Relaxed structures from a DFT study of the aqueous cleavage of the Zn-O bond of Zn(OH)(H2O)2-OSn(OH)3 (a cluster model of an oxide of In, Ga, Zn or Sn, such as IGZO or ITO) by H3PO4; 3 further explicit waters

They can include metastable forms and fragments. Learned potentials proposed many of the starting structures.

The reactants' complex (17 H, 14 O, 1 P, 1 Sn and 1 Zn atoms, singlet), relaxed in B3LYP-D4 in a continuum of water:
34
pbc="F F F"
O 2.875 1.434 -2.628
Sn 1.144 1.244 -1.635
O -0.621 2.066 -2.173
O 0.673 -0.399 -2.791
O 1.151 0.136 0.08
Zn 0.223 0.622 1.766
O 0.67 2.563 1.953
O -1.734 0.359 1.552
O 0.837 -0.506 3.29
O -2.131 -1.994 0.461
P -1.121 -2.467 -0.545
O -1.319 -1.73 -1.93
O -1.518 -4 -0.836
O 0.341 -2.385 -0.151
O -2.416 2.265 -0.157
O 1.512 2.884 -0.433
O 1.098 -2.909 2.362
H 3.385 2.177 -2.266
H -1.037 1.552 -2.885
H 1.442 -0.972 -2.942
H 0.988 2.835 1.017
H -1.924 -0.54 1.137
H -2.072 1.046 0.904
H 0.96 -1.473 2.996
H -1.777 2.198 -0.916
H 1.677 -0.227 3.69
H -0.495 -1.218 -2.281
H -0.924 -4.448 -1.461
H -3.296 2.187 -0.553
H 0.931 -0.825 -0.094
H -0.084 3.132 2.177
H 1.3 3.715 -0.887
H 0.477 -3.542 2.756
H 0.788 -2.781 1.423

An intermediate (17 H, 14 O, 1 P, 1 Sn and 1 Zn atoms, singlet), relaxed in B3LYP-D4 in a continuum of water:
34
pbc="F F F"
O -0.753 -0.799 -4.197
Sn -0.063 -0.239 -2.41
O -0.001 1.797 -2.68
O 1.938 -0.045 -2.107
O -1.456 0.019 -0.917
Zn -0.776 -0.042 1.092
O -2.362 -1.329 1.453
O -0.702 0.293 3.155
O 0.737 -1.444 0.82
O 2.004 3.134 1.594
P 1.404 2.293 0.511
O 2.398 1.078 0.216
O 1.332 3.122 -0.843
O 0.013 1.752 0.8
O -2.13 -3.198 -0.416
O 0.03 -2.184 -1.683
O 1.235 1.967 3.948
H -0.832 -0.034 -4.79
H -0.896 2.17 -2.716
H 2.352 -0.922 -2.039
H -2.354 -1.726 2.338
H 0.025 0.907 3.464
H -0.663 -0.493 3.721
H 0.608 -1.874 -0.07
H -2.879 -3.243 -1.03
H 1.587 -0.974 0.766
H 2.259 0.642 -0.687
H 0.811 2.642 -1.572
H -1.362 -2.867 -0.957
H -2.159 -0.642 -1.025
H -2.343 -2.089 0.797
H 0.569 -2.778 -2.228
H 0.894 2.644 4.552
H 1.535 2.461 3.141

The products' complex (17 H, 14 O, 1 P, 1 Sn and 1 Zn atoms, singlet), relaxed in B3LYP-D4 in a continuum of water:
34
pbc="F F F"
O -0.013 -0.759 -4.463
Sn 0.005 -0.217 -2.534
O 0.273 1.793 -2.902
O 1.904 -0.108 -1.799
O -1.805 0.223 -1.779
Zn -0.341 -0.27 1.57
O -2.239 -0.906 1.402
O 0.122 -0.134 3.515
O 0.698 -1.798 0.78
O 1.386 3.299 1.643
P 1.058 2.372 0.516
O 2.327 1.471 0.207
O 0.771 3.22 -0.79
O -0.148 1.454 0.735
O -2.375 -2.827 -0.374
O -0.144 -2.129 -1.682
O 1.04 2.238 4.088
H -0.223 -1.702 -4.556
H -0.518 2.174 -3.314
H 2.194 -0.987 -1.505
H -2.637 -1.213 2.232
H 0.49 0.776 3.774
H 0.753 -0.797 3.838
H 0.425 -1.991 -0.175
H -3.144 -2.824 -0.965
H 1.657 -1.649 0.761
H 2.186 0.838 -0.579
H 0.56 2.667 -1.625
H -1.583 -2.659 -0.954
H -2.233 -0.557 -1.392
H -2.353 -1.653 0.732
H 0.374 -2.795 -2.163
H 0.374 2.767 4.554
H 1.16 2.682 3.203
